Relaxed point defects in Ba2ZrO4 (I4/mmm)

Each is one defect in a periodic cell, named by the atoms that it adds and removes. Nearby atoms may have rearranged, and its site needn't be the most stable one. Unless it was free, the lattice is the bulk crystal's, which may come from another functional.

One interstitial As atom (AsBa20O40Zr10, net moment 1 μB), relaxed in r2SCAN with the lattice free:
71
Lattice="4.2108 8.4065 0.0249 -12.6349 -4.2021 0.0048 -8.4441 -16.7618 13.6712" pbc="T T T"
O -6.306 4.228 0.027
Ba -10.684 -2.165 2.04
Ba -6.211 -2.193 2.006
Ba -2.276 -1.888 2.042
Ba -2.105 2.148 2
Ba -6.136 2.28 2.047
O -8.365 -4.336 2.055
O -4.265 0.045 2.073
O -0.008 0.033 2.107
O 0.034 4.201 2.098
As -8.408 0.141 2.35
O -8.411 -1.42 3.187
O -6.297 -6.227 4.717
O -10.483 -6.11 4.762
Ba -8.429 -3.966 4.78
O -10.786 -2.169 4.826
O -6.041 -2.124 4.81
O -2.254 -1.956 4.795
Ba -4.194 -4.147 4.851
Ba -0.029 0.044 4.856
Ba -4.268 0.077 4.871
Ba -12.686 -8.269 5.227
O -12.652 -10.449 6.798
O -10.529 -8.321 6.846
Zr -6.342 -6.214 6.837
Zr -14.802 -10.46 6.878
Zr -10.503 -10.45 6.858
O -6.362 -8.311 6.876
O -12.651 -6.167 6.908
Zr -10.506 -6.181 6.872
O -8.431 -6.206 6.865
O -6.325 -4.128 6.89
O -2.147 -4.122 6.886
Zr -2.16 -1.983 6.914
O -4.253 -6.233 6.954
O -10.539 -4.121 6.978
O -4.22 -2.008 7.047
Ba -12.617 -12.52 8.832
Ba -12.643 -8.333 8.824
Ba -4.261 -8.342 8.849
Ba -8.441 -8.277 8.859
Ba -4.225 -4.162 8.866
O -10.597 -10.458 8.992
O -14.762 -10.427 9.011
O -6.281 -10.404 9.003
O -10.495 -6.263 9.005
O -6.366 -6.228 9.002
O -16.92 -16.696 11.32
O -12.671 -12.57 11.521
O -8.47 -12.526 11.52
O -8.33 -8.368 11.514
Ba -14.701 -14.552 11.6
Ba -10.541 -14.648 11.637
O -16.837 -12.557 11.563
Ba -14.824 -10.508 11.631
Ba -10.461 -10.523 11.604
Ba -6.378 -10.381 11.615
Zr -16.844 -16.762 13.298
O -14.754 -16.755 13.406
O -16.827 -18.833 13.538
O -18.938 -16.793 13.557
Zr -12.681 -16.723 13.591
O -8.452 -14.662 13.631
O -12.646 -14.642 13.584
Zr -8.397 -12.558 13.638
Zr -12.625 -12.515 13.634
O -10.524 -12.545 13.647
O -10.55 -16.748 13.667
O -16.861 -14.691 13.667
O -8.417 -10.444 13.663
Zr -4.245 -8.377 13.68
